Relaxed structures from a DFT study of Sn on Ge's site at the perfect screw dislocation in Ge (Fd-3m)

They can include metastable forms and reference structures, such as a clean host or a free molecule. Learned potentials proposed many of the starting structures, and made any amorphous part.

The defect in the dipole's cell (Ge575Sn), relaxed in r2SCAN:
576
Lattice="21.2816 -19.7002 2.0054 20.7081 19.7002 -2.014 0 0 16.0607" pbc="T T T"
Ge 30.172 10.253 -1.001
Ge 27.836 9.483 -0.772
Ge 13.868 6.901 -0.661
Ge 13.873 9.359 -0.728
Ge 25.522 6.196 -0.558
Ge 16.189 10.206 -0.585
Ge 23.175 10.287 -0.565
Ge 16.188 12.667 -0.552
Ge 25.487 13.592 -0.606
Ge 18.554 6.138 -0.489
Ge 20.868 6.983 -0.477
Ge 20.857 9.443 -0.523
Ge 23.167 12.749 -0.515
Ge 18.502 13.508 -0.473
Ge 18.587 3.68 -0.342
Ge 18.478 15.967 -0.338
Ge 20.784 16.823 -0.314
Ge 20.722 19.279 -0.058
Ge 14.19 -0.476 0.048
Ge 16.447 0.378 -0.034
Ge 40.817 0.405 0.001
Ge 5.84 0.471 0.084
Ge 25.751 -3.664 0.41
Ge 14.115 -2.939 0.373
Ge 29.979 0.618 0.385
Ge 5.716 2.919 0.372
Ge 36.093 3.648 0.403
Ge 33.785 2.795 0.539
Ge 28.068 -2.813 0.554
Ge 8.049 3.669 0.628
Ge 11.826 -6.296 0.748
Ge 11.836 -3.876 0.668
Ge 8.047 6.147 0.731
Ge 30.461 -6.979 0.87
Ge 31.349 6.976 0.885
Ge 10.362 9.415 1.009
Ge 31.358 9.436 0.955
Ge 9.472 -6.987 1.085
Ge 10.362 6.949 1.09
Ge 32.783 -6.192 1.235
Ge 28.989 6.304 1.231
Ge 12.701 10.182 1.238
Ge 32.783 -3.721 1.339
Ge 28.974 3.891 1.323
Ge 26.675 10.293 1.288
Ge 26.674 12.761 1.348
Ge 7.065 -2.775 1.438
Ge 12.754 2.797 1.403
Ge 15.053 6.104 1.396
Ge 17.363 9.401 1.44
Ge 24.349 9.474 1.425
Ge 15.015 13.481 1.445
Ge 15.073 3.643 1.549
Ge 22.041 6.169 1.539
Ge 17.372 6.942 1.491
Ge 24.355 7.014 1.46
Ge 19.68 10.244 1.484
Ge 19.67 12.702 1.528
Ge 21.983 13.547 1.518
Ge 4.75 -3.64 1.562
Ge 35.11 -2.939 1.584
Ge 26.702 2.925 1.598
Ge 10.756 -0.568 1.672
Ge 19.76 2.857 1.702
Ge 22.065 3.709 1.679
Ge 21.952 16.004 1.662
Ge 35.019 -0.488 1.895
Ge 26.602 0.459 1.929
Ge 17.539 -0.455 2.035
Ge 24.352 -0.399 2.004
Ge 2.295 0.44 1.986
Ge 12.972 0.369 1.963
Ge 19.839 0.403 1.981
Ge 37.327 0.377 1.994
Ge 6.977 -0.341 2.114
Ge 20.043 -16.839 2.273
Ge 22.348 -15.984 2.296
Ge 22.234 -3.7 2.303
Ge 17.595 -2.912 2.277
Ge 24.538 -2.845 2.347
Ge 22.322 -13.525 2.433
Ge 19.955 -6.999 2.439
Ge 22.268 -6.156 2.449
Ge 15.287 -3.756 2.382
Ge 37.264 2.827 2.358
Ge 4.546 3.74 2.386
Ge 17.665 -12.756 2.476
Ge 24.637 -12.685 2.509
Ge 17.652 -10.297 2.529
Ge 24.634 -10.225 2.543
Ge 19.969 -9.457 2.483
Ge 15.301 -6.212 2.523
Ge 15.347 -13.591 2.572
Ge 26.955 -6.922 2.618
Ge 10.626 -2.893 2.614
Ge 12.985 -9.495 2.737
Ge 26.951 -9.381 2.683
Ge 12.988 -7.045 2.742
Ge 29.306 -3.651 2.69
Ge 32.55 3.654 2.673
Ge 29.293 -6.126 2.811
Ge 9.202 3.005 2.762
Ge 32.545 6.12 2.811
Ge 9.105 0.596 3.046
Ge 30.066 0.626 2.981
Ge 30.173 10.27 3.021
Ge 33.988 -7.068 3.237
Ge 8.299 -6.129 3.164
Ge 30.193 3.034 3.239
Ge 11.551 6.111 3.169
Ge 8.316 -3.655 3.283
Ge 31.618 -2.89 3.349
Ge 11.554 3.64 3.314
Ge 27.835 7.038 3.299
Ge 13.869 9.389 3.297
Ge 27.84 9.494 3.281
Ge 13.876 6.925 3.363
Ge 16.192 10.212 3.431
Ge 23.172 10.279 3.448
Ge 25.483 13.579 3.397
Ge 18.547 6.13 3.524
Ge 25.518 6.206 3.467
Ge 20.862 6.977 3.534
Ge 20.854 9.436 3.489
Ge 16.185 12.671 3.464
Ge 23.165 12.739 3.497
Ge 18.499 13.515 3.544
Ge 36.284 -3.759 3.589
Ge 3.547 -2.837 3.631
Ge 16.264 2.816 3.616
Ge 25.533 3.748 3.597
Ge 38.592 -2.912 3.694
Ge 23.23 2.895 3.712
Ge 18.575 3.67 3.669
Ge 18.474 15.975 3.682
Ge 20.78 16.826 3.706
Ge 38.551 -0.453 3.941
Ge 27.944 -0.338 3.878
Ge 3.383 -0.392 3.983
Ge 20.991 -0.422 4.025
Ge 16.309 0.37 3.988
Ge 23.268 0.441 3.997
Ge 33.968 0.377 4.012
Ge 40.848 0.403 3.992
Ge 20.706 19.28 3.987
Ge 13.99 -0.491 4.098
Ge 5.641 0.459 4.064
Ge 23.524 -16.807 4.275
Ge 18.869 -16.025 4.319
Ge 18.762 -3.732 4.303
Ge 21.067 -2.877 4.278
Ge 31.75 -0.564 4.296
Ge 18.789 -6.19 4.44
Ge 25.74 -3.641 4.421
Ge 14.113 -2.939 4.387
Ge 5.715 2.922 4.389
Ge 36.071 3.647 4.431
Ge 18.837 -13.565 4.462
Ge 25.809 -13.503 4.519
Ge 21.153 -12.719 4.452
Ge 21.142 -10.259 4.494
Ge 23.461 -9.417 4.535
Ge 16.475 -7.029 4.518
Ge 23.453 -6.954 4.482
Ge 28.056 -2.777 4.539
Ge 14.168 -12.782 4.628
Ge 16.481 -9.487 4.553
Ge 25.772 -6.109 4.578
Ge 11.78 -3.688 4.644
Ge 33.752 2.804 4.579
Ge 28.13 -12.688 4.693
Ge 14.165 -10.328 4.695
Ge 28.131 -10.23 4.707
Ge 11.781 -6.166 4.749
Ge 7.993 3.858 4.683
Ge 8.003 6.278 4.761
Ge 30.467 -6.986 4.887
Ge 31.354 6.958 4.889
Ge 30.46 -9.448 4.962
Ge 10.366 9.426 5.023
Ge 31.355 9.423 4.965
Ge 9.466 -6.965 5.112
Ge 10.358 6.966 5.097
Ge 32.823 -6.297 5.221
Ge 32.831 -3.875 5.295
Ge 29.034 6.17 5.253
Ge 12.696 10.205 5.276
Ge 26.655 10.324 5.307
Ge 7.075 -2.817 5.42
Ge 29.033 3.696 5.361
Ge 15.053 6.085 5.409
Ge 24.342 9.475 5.443
Ge 26.656 12.777 5.371
Ge 12.765 2.758 5.451
Ge 17.371 6.935 5.508
Ge 24.344 7.016 5.479
Ge 17.364 9.398 5.454
Ge 19.683 10.242 5.498
Ge 19.675 12.702 5.539
Ge 15.017 13.483 5.466
Ge 21.991 13.55 5.53
Ge 4.757 -3.661 5.563
Ge 35.111 -2.939 5.597
Ge 26.704 2.927 5.609
Ge 15.082 3.619 5.569
Ge 22.031 6.173 5.554
Ge 9.074 0.549 5.687
Ge 19.75 2.859 5.714
Ge 22.055 3.715 5.693
Ge 21.963 16.01 5.673
Ge 35.185 -0.474 5.924
Ge 26.809 0.476 5.898
Ge 17.53 -0.458 6.003
Ge 6.859 -0.388 5.978
Ge 24.496 -0.388 6.005
Ge 19.811 0.403 5.974
Ge 37.446 0.376 6.005
Ge 12.855 0.324 6.128
Ge 2.296 0.437 6.055
Ge 20.052 -16.843 6.285
Ge 22.357 -15.993 6.307
Ge 22.244 -3.69 6.322
Ge 17.586 -2.912 6.284
Ge 22.33 -13.533 6.446
Ge 15.282 -3.761 6.401
Ge 24.554 -2.836 6.373
Ge 37.281 2.82 6.362
Ge 4.544 3.74 6.399
Ge 17.66 -12.754 6.496
Ge 24.644 -12.691 6.524
Ge 17.652 -10.295 6.546
Ge 19.969 -9.453 6.502
Ge 19.96 -6.995 6.458
Ge 15.3 -6.218 6.53
Ge 22.275 -6.149 6.466
Ge 15.341 -13.592 6.599
Ge 24.634 -10.233 6.557
Ge 26.95 -6.952 6.625
Ge 9.203 2.873 6.628
Ge 12.978 -9.494 6.721
Ge 26.96 -9.418 6.691
Ge 12.978 -7.035 6.706
Ge 29.269 -3.663 6.672
Ge 32.507 3.641 6.714
Ge 29.274 -6.134 6.818
Ge 10.628 -3.021 6.778
Ge 32.523 6.116 6.833
Ge 31.719 -0.614 6.939
Ge 30.171 10.255 7.031
Ge 10.726 -0.612 7.062
Ge 8.278 -6.124 7.191
Ge 31.622 -3.026 7.218
Ge 11.53 6.107 7.175
Ge 33.98 -7.039 7.291
Ge 8.277 -3.655 7.332
Ge 11.513 3.633 7.297
Ge 27.83 7.04 7.26
Ge 13.875 9.355 7.299
Ge 27.835 9.488 7.263
Ge 30.191 2.889 7.377
Ge 13.87 6.898 7.367
Ge 16.19 10.205 7.445
Ge 25.486 13.594 7.427
Ge 18.554 6.138 7.543
Ge 25.519 6.199 7.474
Ge 20.857 9.444 7.509
Ge 23.174 10.288 7.467
Ge 16.188 12.667 7.478
Ge 23.166 12.75 7.517
Ge 36.282 -3.76 7.599
Ge 3.568 -2.84 7.637
Ge 16.282 2.824 7.645
Ge 25.532 3.741 7.615
Ge 20.867 6.984 7.555
Ge 18.503 13.507 7.556
Ge 38.587 -2.911 7.717
Ge 23.225 2.894 7.717
Ge 18.586 3.681 7.69
Ge 18.478 15.966 7.692
Ge 20.784 16.822 7.716
Ge 33.85 0.323 7.877
Ge 38.543 -0.457 7.996
Ge 3.526 -0.392 8.005
Ge 20.975 -0.422 8.012
Ge 27.838 -0.387 8.019
Ge 16.446 0.378 7.999
Ge 23.274 0.436 7.96
Ge 40.822 0.405 8.028
Ge 20.725 19.278 7.97
Ge 14.189 -0.475 8.08
Ge 5.843 0.471 8.114
Ge 23.519 -16.806 8.302
Ge 18.876 -16.021 8.328
Ge 18.755 -3.727 8.314
Ge 21.06 -2.876 8.29
Ge 30.052 0.56 8.287
Ge 25.748 -3.665 8.438
Ge 14.115 -2.939 8.404
Ge 5.717 2.919 8.402
Ge 36.073 3.623 8.43
Ge 18.842 -13.564 8.474
Ge 25.812 -13.502 8.544
Ge 21.155 -12.721 8.462
Ge 21.144 -10.262 8.506
Ge 23.461 -9.421 8.548
Ge 16.465 -7.03 8.535
Ge 23.451 -6.962 8.498
Ge 18.78 -6.187 8.454
Ge 14.148 -12.774 8.647
Ge 16.473 -9.49 8.569
Ge 25.771 -6.127 8.59
Ge 28.065 -2.816 8.579
Ge 33.758 2.758 8.557
Ge 14.146 -10.306 8.708
Ge 11.836 -3.876 8.699
Ge 8.05 3.669 8.658
Ge 28.125 -12.667 8.76
Ge 28.127 -10.213 8.753
Ge 11.826 -6.295 8.779
Ge 8.047 6.148 8.76
Ge 30.464 -6.975 8.895
Ge 31.349 6.972 8.913
Ge 30.464 -9.442 8.977
Ge 10.361 9.416 9.037
Ge 31.358 9.433 8.985
Ge 9.472 -6.985 9.117
Ge 10.362 6.949 9.119
Ge 32.783 -6.182 9.246
Ge 32.785 -3.707 9.339
Ge 28.986 3.864 9.332
Ge 28.995 6.283 9.251
Ge 12.701 10.181 9.259
Ge 26.675 10.295 9.322
Ge 12.754 2.797 9.434
Ge 15.052 6.105 9.427
Ge 26.673 12.762 9.381
Ge 7.065 -2.774 9.47
Ge 17.371 6.942 9.523
Ge 24.355 7.015 9.492
Ge 17.362 9.402 9.471
Ge 24.349 9.474 9.457
Ge 19.679 10.245 9.515
Ge 15.013 13.483 9.473
Ge 21.982 13.547 9.55
Ge 4.75 -3.639 9.594
Ge 35.112 -2.94 9.611
Ge 26.707 2.921 9.622
Ge 15.072 3.644 9.58
Ge 22.041 6.169 9.571
Ge 19.668 12.703 9.559
Ge 10.755 -0.568 9.704
Ge 19.76 2.857 9.734
Ge 22.065 3.709 9.711
Ge 21.95 16.004 9.693
Ge 35.008 -0.488 9.895
Ge 26.632 0.455 9.944
Ge 24.373 -0.398 10.026
Ge 2.298 0.439 10.015
Ge 12.971 0.369 9.994
Ge 19.839 0.403 10.015
Ge 37.321 0.374 10.005
Ge 17.539 -0.455 10.067
Ge 6.976 -0.34 10.145
Ge 20.043 -16.841 10.304
Ge 22.348 -15.985 10.326
Ge 22.235 -3.7 10.333
Ge 17.594 -2.912 10.308
Ge 15.287 -3.756 10.413
Ge 24.541 -2.845 10.377
Ge 37.258 2.822 10.385
Ge 4.546 3.739 10.416
Ge 22.322 -13.526 10.463
Ge 17.656 -12.767 10.507
Ge 24.636 -12.687 10.539
Ge 19.965 -9.462 10.513
Ge 19.954 -7.002 10.469
Ge 22.268 -6.158 10.478
Ge 15.335 -13.608 10.6
Ge 17.647 -10.305 10.559
Ge 24.634 -10.226 10.573
Ge 26.954 -6.926 10.647
Ge 15.301 -6.213 10.554
Ge 10.625 -2.893 10.645
Ge 26.951 -9.384 10.713
Ge 29.306 -3.66 10.712
Ge 32.548 3.641 10.695
Ge 12.985 -9.497 10.768
Ge 12.988 -7.047 10.773
Ge 29.292 -6.133 10.838
Ge 9.202 3.006 10.793
Ge 32.544 6.111 10.838
Ge 30.089 0.602 10.903
Ge 9.105 0.596 11.078
Ge 30.174 10.266 11.051
Ge 8.299 -6.129 11.196
Ge 30.198 3.003 11.249
Ge 11.55 6.113 11.199
Ge 33.988 -7.069 11.251
Ge 8.315 -3.654 11.314
Ge 11.554 3.642 11.344
Ge 27.843 7.023 11.323
Ge 13.866 9.395 11.325
Ge 27.843 9.482 11.307
Ge 31.626 -2.922 11.356
Ge 13.874 6.93 11.392
Ge 25.482 13.58 11.428
Ge 25.522 6.202 11.496
Ge 20.853 9.436 11.521
Ge 16.19 10.214 11.462
Ge 23.171 10.279 11.479
Ge 16.181 12.673 11.494
Ge 23.164 12.739 11.528
Ge 36.28 -3.757 11.62
Ge 16.264 2.817 11.648
Ge 25.54 3.744 11.624
Ge 18.546 6.13 11.555
Ge 20.862 6.977 11.566
Ge 18.496 13.516 11.574
Ge 38.59 -2.913 11.722
Ge 3.545 -2.836 11.662
Ge 23.236 2.893 11.74
Ge 18.575 3.671 11.7
Ge 18.471 15.976 11.712
Ge 20.777 16.827 11.737
Ge 27.979 -0.347 11.89
Ge 38.549 -0.455 11.958
Ge 3.381 -0.392 12.014
Ge 16.308 0.37 12.019
Ge 23.285 0.438 12.022
Ge 33.986 0.373 12.021
Ge 40.847 0.402 12.015
Ge 20.699 19.281 12.017
Ge 13.989 -0.491 12.129
Ge 21.003 -0.422 12.052
Ge 5.639 0.459 12.096
Ge 31.766 -0.581 12.19
Ge 23.524 -16.809 12.305
Ge 18.863 -16.029 12.348
Ge 18.764 -3.733 12.333
Ge 21.069 -2.878 12.309
Ge 14.112 -2.939 12.418
Ge 5.714 2.921 12.42
Ge 18.833 -13.568 12.492
Ge 25.808 -13.505 12.549
Ge 21.15 -12.722 12.481
Ge 21.14 -10.261 12.523
Ge 16.475 -7.031 12.548
Ge 23.452 -6.957 12.512
Ge 18.789 -6.191 12.47
Ge 25.745 -3.644 12.45
Ge 36.067 3.642 12.462
Ge 16.479 -9.49 12.583
Ge 23.459 -9.419 12.565
Ge 25.772 -6.113 12.608
Ge 28.066 -2.786 12.567
Ge 33.746 2.797 12.607
Ge 14.165 -12.788 12.658
Ge 28.13 -12.69 12.723
Ge 14.164 -10.333 12.724
Ge 28.129 -10.234 12.737
Ge 11.78 -3.689 12.674
Ge 7.993 3.858 12.714
Ge 11.781 -6.168 12.78
Ge 8.002 6.278 12.792
Ge 30.465 -6.99 12.917
Ge 31.356 6.95 12.918
Ge 30.458 -9.451 12.991
Ge 31.356 9.418 12.994
Ge 9.466 -6.967 13.143
Ge 10.357 6.966 13.128
Ge 10.365 9.427 13.054
Ge 32.828 -6.315 13.239
Ge 32.836 -3.899 13.314
Ge 29.041 6.151 13.278
Ge 12.694 10.208 13.308
Ge 26.657 10.318 13.333
Ge 29.041 3.672 13.387
Ge 15.051 6.089 13.44
Ge 26.657 12.773 13.399
Ge 7.075 -2.816 13.451
Ge 12.765 2.759 13.481
Ge 17.37 6.936 13.538
Ge 24.347 7.013 13.507
Ge 17.363 9.399 13.484
Ge 24.343 9.473 13.472
Ge 19.682 10.243 13.528
Ge 15.015 13.484 13.498
Ge 4.756 -3.66 13.595
Ge 35.107 -2.935 13.631
Ge 26.708 2.921 13.638
Ge 15.081 3.622 13.599
Ge 22.033 6.172 13.583
Ge 19.673 12.703 13.569
Ge 21.989 13.551 13.561
Ge 9.073 0.55 13.718
Ge 19.753 2.858 13.743
Ge 22.059 3.714 13.721
Ge 21.961 16.011 13.703
Ge 26.834 0.473 13.919
Ge 17.535 -0.458 14.031
Ge 35.199 -0.464 13.954
Ge 6.858 -0.388 14.009
Ge 24.514 -0.391 14.032
Ge 19.817 0.403 14
Ge 37.459 0.377 14.025
Ge 2.291 0.436 14.085
Ge 12.854 0.324 14.158
Ge 20.049 -16.845 14.313
Ge 22.354 -15.996 14.336
Ge 17.587 -2.912 14.313
Ge 15.282 -3.762 14.431
Ge 22.248 -3.69 14.352
Ge 24.561 -2.837 14.402
Ge 37.283 2.822 14.391
Ge 4.542 3.739 14.43
Ge 22.326 -13.537 14.475
Ge 17.658 -12.756 14.526
Ge 19.969 -9.454 14.532
Ge 19.96 -6.995 14.488
Ge 22.276 -6.15 14.496
Ge 15.339 -13.596 14.629
Ge 24.64 -12.697 14.554
Ge 17.651 -10.296 14.576
Ge 24.628 -10.24 14.587
Ge 15.3 -6.219 14.56
Ge 26.952 -9.431 14.722
Ge 12.978 -7.037 14.736
Ge 26.938 -6.969 14.655
Ge 29.251 -3.7 14.71
Ge 9.203 2.873 14.659
Ge 12.978 -9.497 14.751
Ge 10.627 -3.022 14.808
Ge 32.502 3.633 14.756
Ge 29.257 -6.162 14.85
Sn 31.69 -0.598 14.939
Ge 32.522 6.111 14.866
Ge 10.726 -0.613 15.092
Ge 8.278 -6.126 15.22
Ge 11.53 6.107 15.206
Ge 33.976 -7.035 15.324
Ge 31.612 -3.153 15.259
Ge 11.513 3.634 15.327
Ge 27.833 7.033 15.286
Ge 8.277 -3.657 15.362
Ge 30.175 2.908 15.442
Ge 36.279 -3.759 15.631
Ge 25.535 3.738 15.644
Ge 38.584 -2.909 15.749
Ge 3.567 -2.84 15.667
Ge 16.282 2.824 15.673
Ge 23.227 2.892 15.746
Ge 33.936 0.377 15.945
Ge 38.535 -0.455 16.03
Ge 3.522 -0.392 16.036
Ge 20.979 -0.422 16.039
Ge 23.28 0.435 15.985
Ge 27.812 -0.381 16.075
Ge 23.517 -16.806 16.332
Ge 18.756 -3.727 16.343
Ge 21.062 -2.876 16.319
Ge 18.878 -16.02 16.357
Ge 18.843 -13.562 16.503
Ge 21.156 -12.72 16.491
Ge 21.144 -10.262 16.537
Ge 23.45 -6.961 16.529
Ge 18.781 -6.187 16.484
Ge 25.81 -13.504 16.574
Ge 16.473 -9.49 16.6
Ge 23.461 -9.421 16.579
Ge 16.466 -7.03 16.565
Ge 25.77 -6.127 16.621
Ge 14.148 -12.775 16.678
Ge 14.145 -10.307 16.738
Ge 28.123 -12.669 16.792
Ge 28.125 -10.216 16.784
Ge 30.463 -9.445 17.011
